Relaxed point defects in PbAgRu2O7 (Imma)

Each is one defect in a periodic cell, named by the atoms that it adds and removes. Nearby atoms may have rearranged, and its site needn't be the most stable one. Unless it was free, the lattice is the bulk crystal's, which may come from another functional.

One O vacancy (Ag8O55Pb8Ru16), relaxed in PBEsol:
87
Lattice="-7.1367 7.2203 0 7.1367 0 10.0917 14.2734 14.4406 20.1834" pbc="T T T"
O -2.153 3.972 1.282
O -4.983 6.858 1.282
Ag 1.621 1.805 2.482
O -1.41 6.787 3.794
Pb -3.579 7.23 5.015
Ru 0 3.619 5.055
O 0 5.413 5.66
O 1.398 3.151 6.264
O -1.429 7.637 6.274
O -1.429 10.414 6.274
O 3.568 5.415 6.518
O 3.562 1.805 6.776
Ru -1.793 9.025 7.549
Ag 5.344 5.379 7.582
Ag 1.793 5.451 7.582
O 0 9.025 8.268
O 4.964 3.176 8.84
O 2.173 7.654 8.84
O 2.173 10.397 8.84
O 3.568 5.415 9.519
Pb 0 7.247 10.078
Ru 3.571 7.226 10.098
Pb 7.137 7.214 10.091
Pb 0 10.804 10.078
Ru 3.571 10.825 10.098
O 3.598 9.025 10.734
O 4.99 6.782 11.328
O 2.146 14.003 11.328
O 2.153 11.193 11.373
O 7.137 9.025 11.569
O 7.137 5.4 11.847
Ru 5.355 5.41 12.608
Ag 5.363 9.025 12.626
Ag 8.911 9.025 12.626
Ru 1.781 12.63 12.608
O 3.568 12.635 13.382
O 3.594 9.025 13.66
O 8.56 4.024 13.901
O 8.546 6.787 13.885
O 5.727 11.263 13.885
O 5.713 14.027 13.901
O 7.137 9.025 14.495
Ru 7.137 7.219 15.132
Pb 3.557 10.821 15.106
Ru 7.137 10.832 15.132
Pb 3.579 14.45 15.106
Ru 7.137 14.432 15.147
O 7.137 12.638 15.752
O 8.565 7.637 16.365
O 8.565 10.414 16.365
O 5.739 14.899 16.356
O 5.739 17.592 16.356
O 10.705 12.635 16.61
O 10.711 9.025 16.868
Ru 8.929 9.025 17.641
Ru 12.489 9.025 17.665
Ag 8.929 12.6 17.674
Ru 8.921 16.246 17.665
O 7.137 16.246 18.431
O 7.137 12.531 18.754
O 12.118 7.63 18.932
O 12.118 10.42 18.932
O 9.292 14.851 18.932
O 9.292 17.641 18.932
O 10.705 12.635 19.611
Pb 14.273 10.837 20.182
Ru 10.702 14.446 20.19
Ru 10.702 18.045 20.19
O 10.676 16.246 20.825
O 12.127 11.268 21.42
O 9.283 18.489 21.42
O 12.12 14.078 21.465
O 14.273 12.651 21.938
Ru 12.492 12.641 22.7
Ag 12.653 16.246 22.665
Ru 8.918 19.861 22.7
O 10.705 19.856 23.474
O 10.68 16.246 23.752
O 15.683 11.263 23.977
O 15.697 14.027 23.992
O 12.85 18.464 23.992
O 14.273 16.246 24.404
Pb 10.716 18.042 25.198
O 15.672 14.899 26.448
Ag 19.618 12.671 27.766
O 14.273 19.96 28.846
O 19.237 14.874 29.024
